Relaxed surfaces of Tl2PdAs4Se6S2 (P-1)

Miller indices refer to the conventional cell with roughly a = 6.5 Å, b = 7.7 Å, c = 8.5 Å, alpha = 63.7°, beta = 93.5°, gamma = 93.6°. A slab's termination, or an adsorbate's site, needn't be the most stable one. Unless it was free, the lattice is the bulk crystal's, which may come from another functional.

A (001) slab (8 As, 2 Pd, 4 S, 12 Se and 4 Tl atoms), relaxed in r2SCAN+rVV10:
30
Lattice="6.5981 0 0 -0.354 7.6171 0 0 0 27.6533" pbc="T T F"
S 2.71 7.128 7.161
As 0.8 5.873 7.473
Se 6.284 0.126 7.894
Se 4.764 4.218 7.887
Tl 1.961 2.572 8.043
As 4.109 6.369 8.782
Se 1.136 5.142 9.752
Pd 5.916 3.484 9.948
Se 4.147 1.789 10.202
As 1.174 0.568 11.152
Se 0.518 2.765 11.976
Tl 3.421 4.43 11.962
Se 5.638 6.866 12.18
As 4.515 1.148 12.52
S 2.237 7.496 12.799
S 2.372 3.193 14.854
As 0.448 1.924 15.134
Se 5.57 3.823 15.474
Se 4.445 0.306 15.677
Tl 1.188 6.259 15.691
As 3.789 2.503 16.502
Se 0.816 1.283 17.452
Pd 5.291 7.205 17.705
Se 3.473 5.547 17.901
As 0.5 4.32 18.871
Tl 3.002 0.5 19.61
Se 5.277 2.946 19.76
Se -0.154 6.471 19.766
As 3.809 4.816 20.18
S 1.9 3.561 20.492

A (012) slab (12 As, 3 Pd, 6 S, 18 Se and 6 Tl atoms), relaxed in r2SCAN+rVV10:
45
Lattice="6.5981 0 0 -0.0449 13.9739 0 0 0 27.1561" pbc="T T F"
Tl 1.529 5.079 7.496
Se 4.271 6.743 8.086
Se 3.954 3.341 8.354
As 0.364 8.366 8.588
As 0.743 1.787 8.697
Se 5.624 0.084 8.908
S 2.267 9.6 9.006
Pd 5.517 4.986 9.311
S 2.233 0.374 9.625
Se 5.501 9.732 9.937
As 4.13 1.607 10.045
As 3.674 8.114 9.993
Se 0.698 6.519 10.114
Se 0.232 3.284 10.529
Tl 3.193 4.696 11.449
Tl 1.149 11.754 11.414
Se 3.996 13.214 12.348
As 0.08 0.873 12.747
Se 3.458 9.916 12.84
As 0.483 8.33 12.927
Se 5.3 6.667 13.119
S 1.983 2.116 13.244
Pd 5.227 11.474 13.578
S 1.919 6.858 13.912
Se 5.199 2.307 14.037
As 3.418 0.644 14.229
Se 0.398 13.032 14.316
As 3.821 8.101 14.409
Se 6.458 9.734 14.808
Tl 0.709 4.278 15.708
Tl 2.708 11.193 15.742
Se 3.669 5.69 16.627
Se 3.203 2.455 17.042
As 6.37 7.367 17.111
As 0.228 0.859 17.163
Se 4.954 13.216 17.219
S 1.668 8.599 17.531
Pd 4.982 3.988 17.845
S 1.59 13.348 18.15
Se 4.875 8.89 18.248
As 3.159 7.187 18.459
As 3.537 0.607 18.568
Se 6.545 5.633 18.802
Se 6.229 2.231 19.07
Tl 2.372 3.895 19.66

A (01-1) slab (12 As, 3 Pd, 6 S, 18 Se and 6 Tl atoms), relaxed in r2SCAN+rVV10:
45
Lattice="6.5981 0 0 1.0169 13.5663 0 0 0 31.7398" pbc="T T F"
S 4.097 9.437 7.424
Se 0.86 10.254 7.623
As 5.967 8.541 8.38
As 2.634 9.56 9.119
Se 2.083 7.246 9.552
Tl 4.889 5.96 10.643
Se 5.761 9.145 10.715
S 3.53 2.482 11.487
Pd 0.794 7.538 11.653
Se 0.293 3.345 11.759
As 5.401 1.594 12.465
Tl 3.155 9.265 12.59
Se 2.471 6.069 12.722
As 2.12 2.71 13.249
Se 1.447 0.427 13.741
Se 6.042 7.786 13.697
As 5.452 5.476 14.214
Tl 5.317 12.725 14.678
Se 5.068 2.243 14.788
As 2.106 6.765 15.028
Se 0.659 4.953 15.773
S 4.193 9.722 15.78
Pd 0.309 1.012 15.87
S 4.04 5.868 15.959
Se 0.976 10.637 15.967
As 6.127 8.825 16.712
Se 3.165 13.346 16.952
Tl 2.916 2.865 17.062
As 2.781 10.114 17.525
Se 5.769 1.597 17.998
Se 2.191 7.804 18.043
As 6.114 12.88 18.491
Se 5.762 9.521 19.017
Tl 5.078 6.325 19.15
As 1.816 0.429 19.275
Se 1.342 12.245 19.981
Pd 0.841 8.052 20.087
S 4.703 13.108 20.253
Se 2.472 6.445 21.025
Tl 3.344 9.63 21.097
Se 6.151 8.344 22.188
As 5.599 6.03 22.621
As 2.266 7.049 23.36
Se 0.775 5.336 24.117
S 4.136 6.153 24.316

A (010) slab (8 As, 2 Pd, 4 S, 12 Se and 4 Tl atoms), relaxed in r2SCAN+rVV10:
30
Lattice="6.5981 0 0 0.663 8.4703 0 0 0 30.8526" pbc="T T F"
Se 6.946 4.884 7.186
S 3.575 4.139 7.515
As 5.44 4.001 8.818
As 2.108 5.236 8.813
Se 5.256 5.903 10.314
Se 1.526 3.636 10.532
Tl 2.83 7.29 11.824
Tl 4.399 3.226 11.965
Pd 6.939 5.252 11.997
Se 5.704 6.781 13.486
Se 2.145 4.806 13.623
Se 6.583 1.92 14.094
S 3.177 1.028 14.365
As 5.078 5.104 15.134
As 1.758 6.594 15.237
As 5.104 0.734 15.615
As 1.784 2.225 15.719
S 3.685 6.301 16.488
Se 6.877 5.408 16.759
Se 4.717 2.523 17.23
Se 1.158 0.547 17.366
Pd 6.521 2.077 18.856
Tl 2.463 4.102 18.887
Tl 4.032 0.039 19.029
Se 5.336 3.693 20.321
Se 1.606 1.426 20.538
As 4.754 2.092 22.04
As 1.422 3.328 22.034
S 3.288 3.19 23.337
Se 6.514 2.444 23.666
